Relaxed structures from a DFT study of the aqueous cleavage of the Si-C bond of Si(OH)3-CH2SiH3 (a cluster model of SiC or SiCO) by acid hydrolysis with H3O⁺; 6 further explicit waters

They can include metastable forms and fragments. Learned potentials proposed many of the starting structures.

The reactants' complex (1 C, 23 H, 10 O and 2 Si atoms, charge +1, singlet), relaxed in B3LYP-D4 in a continuum of water:
36
pbc="F F F"
O -0.299 0.229 1.204
Si -1.018 0.958 -0.098
O -1.486 -0.21 -1.173
O 0.078 1.908 -0.845
C -2.434 2.011 0.451
Si -2.056 3.46 1.579
O 2.183 0.766 -2.14
O 4.204 0.71 -0.295
O 1.343 -2.592 0.095
O -0.923 -2.453 1.409
O -3.057 -2.272 -0.284
O 0.735 -1.566 -2.139
O 2.352 -0.6 1.312
H -0.56 -0.7 1.408
H -2.114 -0.914 -0.879
H 0.855 1.508 -1.312
H -2.95 2.402 -0.444
H -3.155 1.357 0.974
H -1.19 4.456 0.897
H -1.359 3.011 2.813
H -3.31 4.147 1.987
H 2.455 1.194 -2.966
H 4.997 0.186 -0.494
H 2.977 0.773 -1.552
H -3.225 -2.977 -0.93
H 4.537 1.568 0.013
H 1.111 -2.212 -0.852
H 1.845 -1.823 0.58
H 0.463 -2.661 0.587
H -1.068 -2.967 2.218
H -1.747 -2.528 0.869
H -3.927 -2.053 0.089
H 1.346 -0.796 -2.239
H -0.126 -1.143 -1.913
H 3.005 -0.1 0.771
H 1.517 -0.08 1.298

The products' complex (1 C, 23 H, 10 O and 2 Si atoms, charge +1, singlet), relaxed in B3LYP-D4 in a continuum of water:
36
pbc="F F F"
O 3.055 -0.221 1.748
Si 1.781 -0.672 0.831
O 0.667 -1.382 1.77
O 1.162 0.557 -0.045
C -1.418 1.25 3.385
Si 0.034 2.416 3.231
O -1.457 1.038 -0.12
O -1.231 -2.137 -2.154
O -1.714 -1.631 0.609
O 1.269 -1.895 -2.628
O -1.552 0.49 -2.786
O 1.219 0.668 -2.799
O 2.422 -1.7 -0.299
H 2.891 0.301 2.548
H -0.236 -1.55 1.37
H 0.189 0.776 0.008
H -2.367 1.795 3.254
H -1.427 0.773 4.378
H 0.042 3.099 1.91
H -0.005 3.465 4.285
H 1.324 1.688 3.373
H -1.633 0.992 -1.091
H -1.362 0.462 2.621
H -1.823 1.878 0.193
H -1.731 -2.781 -2.68
H -1.516 -1.239 -2.464
H -1.825 -0.665 0.466
H -1.581 -1.975 -0.3
H 1.305 -0.899 -2.856
H 0.271 -2.092 -2.454
H -2.093 0.888 -3.485
H -0.616 0.698 -3.003
H 1.895 1.198 -3.25
H 1.349 0.795 -1.828
H 2.974 -2.442 -0.004
H 1.739 -1.945 -1.734

An intermediate (1 C, 23 H, 10 O and 2 Si atoms, charge +1, singlet), relaxed in B3LYP-D4 in a continuum of water:
36
pbc="F F F"
O 2.393 0.146 0.863
Si 0.845 0.518 0.985
O -0.05 -0.514 1.812
O 0.213 1.09 -0.38
C 0.963 2.219 2.216
Si 1.155 3.805 3.319
O -2.347 0.992 -0.866
O -1.7 -2.795 -1.043
O -2.415 -1.1 1.001
O 1.08 -2.724 -1.549
O -1.927 -0.768 -2.887
O 0.755 -0.232 -2.788
O 2.938 -2.319 0.347
H 2.649 -0.83 0.698
H -1.007 -0.746 1.526
H -0.787 1.132 -0.529
H 1.386 1.491 2.927
H 1.591 2.563 1.379
H 0.362 3.572 4.542
H 2.594 3.952 3.614
H 0.634 4.94 2.532
H -2.346 0.443 -1.691
H -0.13 2.243 2.091
H -2.839 1.803 -1.068
H -2.195 -3.604 -1.246
H -1.886 -2.173 -1.787
H -2.624 -0.313 0.453
H -2.236 -1.804 0.331
H 1.063 -1.877 -2.047
H 0.143 -2.86 -1.286
H -2.355 -0.801 -3.756
H -0.973 -0.57 -3.052
H 1.324 0.2 -3.442
H 0.72 0.368 -2.012
H 2.78 -2.899 1.109
H 2.229 -2.547 -0.317
